Relaxed surfaces of Ga7AlO12 (P-1)

Miller indices refer to the conventional cell with roughly a = 7.6 Å, b = 7.7 Å, c = 8.5 Å, alpha = 72.7°, beta = 75.4°, gamma = 67.2°. A slab's termination, or an adsorbate's site, needn't be the most stable one. Unless it was free, the lattice is the bulk crystal's, which may come from another functional.

A (1-10) slab (6 Al, 42 Ga and 72 O atoms), relaxed in r2SCAN:
120
Lattice="8.3631 0 0 -4.1518 11.8329 0 0 0 26.4638" pbc="T T F"
O 5.197 0.115 7.839
O 2.634 5.971 7.771
O -3.561 11.826 7.768
O 7.127 1.839 7.882
O 5.024 3.92 7.902
O -1.109 6.085 7.877
O 0.75 7.788 7.917
O -1.171 9.79 7.962
O 1.046 3.861 8.138
Ga 0.742 5.849 8.085
Ga 2.907 11.757 8.096
Ga 5.168 2.036 8.194
O 3.125 2.187 8.162
Ga 3.118 4.134 8.208
O 5.359 8.114 8.167
O 3.14 9.756 8.212
Ga -3.075 10.028 8.223
Ga 0.611 1.905 8.301
Ga 2.568 7.86 8.344
Al -1.103 7.962 8.253
Ga 6.225 4.934 8.9
Ga 0.022 10.822 8.915
O 0.889 5.879 9.997
O 5.028 5.892 9.959
O 2.999 11.735 10.006
O -1.193 11.801 9.953
O 4.997 1.989 10.078
O 2.909 3.932 10.119
Ga 5.168 7.805 10.142
O -1.254 7.897 10.059
O 3.136 8.031 10.134
O -3.394 9.867 10.133
Ga 3.062 1.885 10.157
O 1.016 2.059 10.152
O -1.113 4.011 10.161
Ga 0.853 4.014 10.209
O 1.083 9.914 10.154
Al 2.987 9.925 10.189
Ga 6.208 1.04 11.074
Ga -0.078 6.972 11.096
Ga 4.043 4.94 11.175
Ga -2.228 10.881 11.153
O 2.715 1.894 12.071
Ga -1.373 4.041 12.083
O 2.811 5.888 12.146
O 4.885 7.8 12.069
O 2.86 9.79 12.078
Ga 0.757 9.974 12.064
O 0.738 0.035 12.15
O 5.072 0.066 12.185
Al 0.846 1.87 12.237
O 7.253 2.06 12.235
O 0.732 3.803 12.154
O -1.178 5.959 12.203
Ga 2.961 7.783 12.251
O 0.946 7.991 12.269
O -1.146 9.944 12.291
O 5.097 4.034 12.362
Ga 3.938 1.109 13.18
Ga -2.317 6.977 13.217
Ga 3.919 10.801 13.246
Ga 1.815 4.835 13.284
O 0.656 1.911 14.102
O 6.864 3.885 14.229
Al 4.908 4.075 14.227
O 2.748 7.834 14.173
O 0.656 9.787 14.195
Ga -1.359 9.995 14.213
O 2.943 0.057 14.318
O 5.022 2.142 14.31
O 0.682 5.879 14.279
O 5.016 5.91 14.314
O 2.78 11.819 14.261
Ga 7.127 1.904 14.38
O 3.038 4.051 14.393
Ga 0.845 7.803 14.4
O -1.258 7.987 14.386
O -3.283 9.978 14.395
Ga 1.711 1.005 15.289
Ga 3.83 6.897 15.311
Ga -0.454 4.905 15.39
Ga 1.679 10.806 15.368
Ga 4.901 1.931 16.255
O 6.866 1.934 16.303
O 2.844 2.013 16.345
O 4.737 3.886 16.312
Ga 2.691 4.06 16.307
Al -1.386 7.852 16.275
O 0.519 7.863 16.309
O 4.996 7.911 16.331
O -1.534 9.747 16.33
Ga 4.797 9.972 16.322
O 0.756 3.956 16.386
O 2.856 9.88 16.405
O 0.726 0.053 16.504
O 4.864 0.066 16.466
O -1.397 6.042 16.458
O 2.795 5.977 16.511
Ga 1.58 6.955 17.549
Ga 7.892 1.011 17.564
Ga -0.967 9.918 18.12
Ga 5.143 4.04 18.163
Ga 4.677 7.75 18.241
Al 2.705 9.816 18.211
Ga 2.635 1.811 18.256
O 4.707 2.084 18.326
O 2.629 3.758 18.302
Ga 0.585 3.909 18.27
O -1.538 8.021 18.252
O 4.606 9.664 18.297
Ga 5.011 0.096 18.379
Ga -1.306 6.021 18.368
O 2.772 7.987 18.502
O 0.852 9.99 18.547
O 0.73 2.025 18.561
O -1.374 4.106 18.581
O 0.557 5.83 18.625
O 2.711 11.692 18.587
O 5.163 5.951 18.695
O -1.032 11.807 18.692

A (01-1) slab (6 Al, 42 Ga and 72 O atoms), relaxed in r2SCAN:
120
Lattice="7.4798 0 0 2.4392 11.8271 0 0 0 26.9209" pbc="T T F"
O 1.703 2.73 7.132
O 2.239 5.706 7.086
O 2.863 8.663 7.05
O 3.46 11.611 7.07
Ga 0.552 1.435 7.622
Ga 1.152 4.373 7.627
Ga 1.744 7.361 7.614
Ga 2.337 10.3 7.603
O 3.601 0.848 7.807
O 4.186 3.705 7.806
O 4.853 6.708 7.758
O 5.51 9.657 7.782
O 6.297 1.781 7.882
O 6.9 4.741 7.869
O 7.511 7.763 7.916
O 8.085 10.608 7.911
Ga 3.689 5.4 8.447
Ga 4.309 8.375 8.429
Ga 4.919 11.309 8.427
Al 3.056 2.449 8.518
Ga 5.171 0.464 8.745
Ga 5.774 3.43 8.751
Ga 6.416 6.401 8.752
Al 7 9.347 8.797
O 1.62 1.254 9.346
O 2.207 4.111 9.349
O 2.82 7.137 9.329
O 3.421 10.086 9.315
O 4.431 2.159 9.848
O 5.113 5.128 9.845
O 5.782 8.117 9.832
O 6.363 10.955 9.834
O 6.569 0.193 10.093
O 7.153 3.152 10.108
O 7.808 6.092 10.093
O 8.372 9.065 10.069
Ga 7.749 1.493 10.603
Ga 8.365 4.43 10.621
Ga 8.965 7.415 10.6
Ga 9.567 10.35 10.593
Ga 4.415 2.183 11.671
Ga 5.027 5.122 11.671
Ga 5.694 8.09 11.66
Ga 6.29 11.016 11.662
O 4.941 0.53 12.299
O 5.563 3.478 12.306
O 6.167 6.429 12.298
O 4.009 8.416 12.341
O 6.828 9.381 12.335
O 4.608 11.381 12.338
O 2.77 2.572 12.405
O 3.356 5.42 12.394
O 7.654 1.506 12.461
O 8.297 4.461 12.477
O 8.866 7.466 12.459
O 9.456 10.331 12.45
Ga 1.879 1.164 13.417
Al 2.452 4.121 13.439
Ga 3.091 7.063 13.412
Ga 3.697 10.023 13.408
Ga 6.397 0.215 13.504
Ga 7.018 3.183 13.513
Ga 7.624 6.142 13.509
Al 8.263 9.085 13.482
O 2.418 8.745 14.444
O 1.26 2.875 14.471
O 1.849 5.739 14.462
O 7.359 7.785 14.527
O 7.945 10.634 14.516
O 3.062 11.699 14.46
O 3.335 0.848 14.622
O 6.107 1.824 14.583
O 3.887 3.825 14.586
O 6.706 4.79 14.58
O 4.548 6.777 14.623
O 5.152 9.728 14.614
Ga 5.688 8.084 15.249
Ga 6.3 11.023 15.25
Ga 4.425 2.189 15.259
Ga 5.021 5.116 15.261
Ga 1.148 2.856 16.327
Ga 1.751 5.79 16.321
Ga 2.35 8.776 16.299
Ga 2.967 11.713 16.318
O 1.707 1.186 16.828
O 2.908 7.114 16.827
O 3.562 10.054 16.812
O 2.343 4.141 16.852
O 4.352 2.251 17.087
O 4.933 5.089 17.089
O 5.603 8.078 17.076
O 6.284 11.047 17.073
O 6.656 0.125 17.575
O 7.295 3.12 17.606
O 7.896 6.069 17.592
O 8.508 9.095 17.572
Al 3.715 3.859 18.124
Ga 3.106 0.915 18.176
Ga 4.299 6.805 18.169
Ga 4.941 9.775 18.17
Al 7.659 10.757 18.403
Ga 5.796 1.897 18.493
Ga 6.407 4.831 18.492
Ga 7.026 7.806 18.474
O 2.63 2.597 19.01
O 3.204 5.443 19.004
O 4.419 11.425 19.039
O 4.675 0.53 19.113
O 5.205 3.548 19.139
O 3.815 8.465 19.052
O 6.529 9.501 19.115
O 5.862 6.498 19.162
Ga 0.899 2.906 19.318
Ga 1.491 5.845 19.307
Ga 2.083 8.833 19.294
Ga 2.684 11.771 19.299
O 8.477 7.5 19.835
O 9.012 10.476 19.789
O 7.255 1.594 19.851
O 7.852 4.543 19.871

A (101) slab (4 Al, 28 Ga and 48 O atoms), relaxed in r2SCAN:
80
Lattice="7.5927 0 0 -0.3925 9.6948 0 0 0 24.5013" pbc="T T F"
O 1.003 1.149 7.071
O 2.789 3.562 7.077
O 6.398 8.418 7.106
O 4.667 5.934 7.179
O 5.558 1.505 7.691
O 7.326 3.956 7.677
O 1.596 6.361 7.684
O 3.373 8.773 7.677
Ga 2.235 0.219 7.968
Ga 7.351 2.067 7.991
Ga 4.034 2.66 7.979
Ga 1.547 4.486 7.993
Al 5.861 5.049 8.038
Ga 3.406 6.892 8.019
Ga 0.049 7.483 7.977
Ga 5.158 9.324 8.047
O 3.066 1.486 9.038
O 4.919 3.92 9.02
O 6.696 6.263 9.005
O 0.863 8.763 9.044
O 0.062 1.833 9.878
O 1.883 4.246 9.875
O 3.705 6.736 9.923
O 5.435 9.056 9.931
Ga 3.411 1.212 10.799
Ga 5.215 3.652 10.796
Ga 6.999 6.088 10.79
Ga 1.237 8.502 10.801
O 5.103 1.85 10.98
O 6.91 4.278 10.988
Ga 2.66 5.572 11.031
O 1.111 6.698 10.972
O 2.945 9.099 10.981
Ga 6.636 0.699 11.051
Ga 0.848 3.133 11.065
Al 4.428 7.996 11.114
O 2.216 2.037 11.926
O 4.041 4.524 11.902
O 5.824 6.97 11.872
O 0.087 9.399 11.927
O 7.373 2.029 12.629
O 1.563 4.474 12.599
O 3.389 6.962 12.576
O 5.125 9.294 12.575
Al 1.177 1.002 13.387
Ga 4.757 5.865 13.437
O 4.494 2.3 13.529
Ga 2.945 3.426 13.47
O 6.287 4.72 13.514
O 0.502 7.148 13.521
Ga 6.561 8.3 13.451
O 2.267 9.594 13.52
Ga 4.368 0.496 13.7
Ga 6.198 2.91 13.711
Ga 0.389 5.346 13.705
Ga 2.194 7.786 13.702
O 1.9 2.262 14.578
O 3.721 4.753 14.626
O 5.543 7.165 14.623
O -0.223 9.637 14.57
O 4.742 0.235 15.458
O 6.502 2.735 15.496
O 0.686 5.078 15.482
O 2.539 7.512 15.463
Ga 5.556 1.516 16.524
Ga 2.198 2.107 16.482
Al 7.336 3.95 16.463
Ga 4.058 4.513 16.508
Ga 1.571 6.339 16.522
Ga 5.847 6.931 16.51
Ga 3.37 8.779 16.533
Ga 0.054 9.369 16.454
O 2.232 0.226 16.824
O 4.009 2.637 16.817
O 5.871 5.042 16.825
O 0.047 7.493 16.81
O 0.938 3.064 17.322
O 6.8 0.581 17.396
O 2.816 5.436 17.424
O 4.601 7.849 17.43
